Relaxed structures: P63/mmc Ru(10-10) on P4/nmm SrHBr(001)

3 cells of Ru(10-10) on 2 of SrHBr(001), with [0001] along [100]; the film is strained by +4.1% and −1.3% in the plane and −0.8% along its normal. The learned potential PET-MAD placed the film on the substrate, for up to three pairs of terminations. DFT then relaxed up to 6 Å on each side of the interface, with the rest of the substrate held and the rest of the film rigid, and the same atoms of each slab alone.

The interface (Br12H12Ru30Sr12), relaxed in r2SCAN+rVV10:
66
Lattice="4.2132 0 0 0 8.4264 0 0 0 44.8" pbc="T T F"
Br 2.106 0.003 6.678
Br 2.106 4.216 6.678
Sr 0.001 2.108 7.954
Sr 0.001 6.322 7.954
H 0.002 0.003 9.292
H 2.102 2.108 9.291
H 0.002 4.216 9.292
H 2.102 6.321 9.291
Sr 2.1 0.002 10.641
Sr 2.1 4.216 10.641
Br 0 2.107 11.818
Br 0 6.32 11.818
Br 2.107 0 14.014
Br 2.107 4.213 14.014
Sr 0 2.107 15.176
Sr 0 6.32 15.176
H 0 0 16.537
H 2.107 2.107 16.537
H 0 4.213 16.537
H 2.107 6.32 16.537
Sr 2.107 0 17.899
Sr 2.107 4.213 17.899
Br 0 2.107 19.061
Br 0 6.32 19.061
Br 2.107 0 21.257
Br 2.107 4.213 21.257
Sr 4.205 2.109 22.406
Sr 4.206 6.318 22.386
H 2.092 2.108 23.697
H 4.205 4.261 23.747
H 4.205 8.381 23.739
H 2.088 6.318 23.752
Sr 2.095 4.22 25.134
Sr 2.095 8.42 25.117
Br 4.212 2.102 25.934
Br 4.179 6.327 26.195
Ru 4.014 2.117 28.46
Ru 4.036 4.934 28.461
Ru 4.036 7.727 28.463
Ru 1.932 0.712 29.161
Ru 1.932 3.523 29.16
Ru 1.933 6.33 29.185
Ru 4.032 0.713 30.664
Ru 4.032 3.523 30.663
Ru 4.033 6.33 30.67
Ru 1.919 2.118 31.418
Ru 1.923 4.928 31.415
Ru 1.923 7.733 31.415
Ru 4.032 2.117 33.011
Ru 4.033 4.929 33.003
Ru 4.033 7.733 33.003
Ru 1.924 0.713 33.731
Ru 1.924 3.522 33.731
Ru 1.924 6.331 33.731
Ru 4.029 0.712 35.32
Ru 4.029 3.521 35.32
Ru 4.029 6.33 35.32
Ru 1.925 2.117 36.068
Ru 1.925 4.926 36.068
Ru 1.925 7.734 36.068
Ru 4.031 2.115 37.601
Ru 4.031 4.924 37.601
Ru 4.031 7.733 37.601
Ru 1.92 0.711 38.237
Ru 1.92 3.52 38.237
Ru 1.92 6.329 38.237

The strained slab of P63/mmc Ru(10-10) alone (Ru30), relaxed in r2SCAN+rVV10:
30
Lattice="4.2132 0 0 0 8.4264 0 0 0 23.04" pbc="T T F"
Ru 3.988 2.12 6.615
Ru 3.988 4.929 6.615
Ru 3.988 7.738 6.615
Ru 1.881 0.716 7.314
Ru 1.881 3.525 7.314
Ru 1.881 6.334 7.314
Ru 3.988 0.716 8.822
Ru 3.988 3.525 8.822
Ru 3.988 6.333 8.822
Ru 1.881 2.12 9.578
Ru 1.881 4.929 9.578
Ru 1.881 7.738 9.578
Ru 3.988 2.12 11.152
Ru 3.988 4.929 11.152
Ru 3.988 7.738 11.152
Ru 1.881 0.716 11.882
Ru 1.881 3.525 11.882
Ru 1.881 6.334 11.882
Ru 3.987 0.715 13.471
Ru 3.987 3.524 13.471
Ru 3.987 6.332 13.471
Ru 1.883 2.119 14.219
Ru 1.883 4.928 14.219
Ru 1.883 7.737 14.219
Ru 3.989 2.118 15.752
Ru 3.989 4.927 15.752
Ru 3.989 7.735 15.752
Ru 1.878 0.714 16.389
Ru 1.878 3.523 16.389
Ru 1.878 6.331 16.389
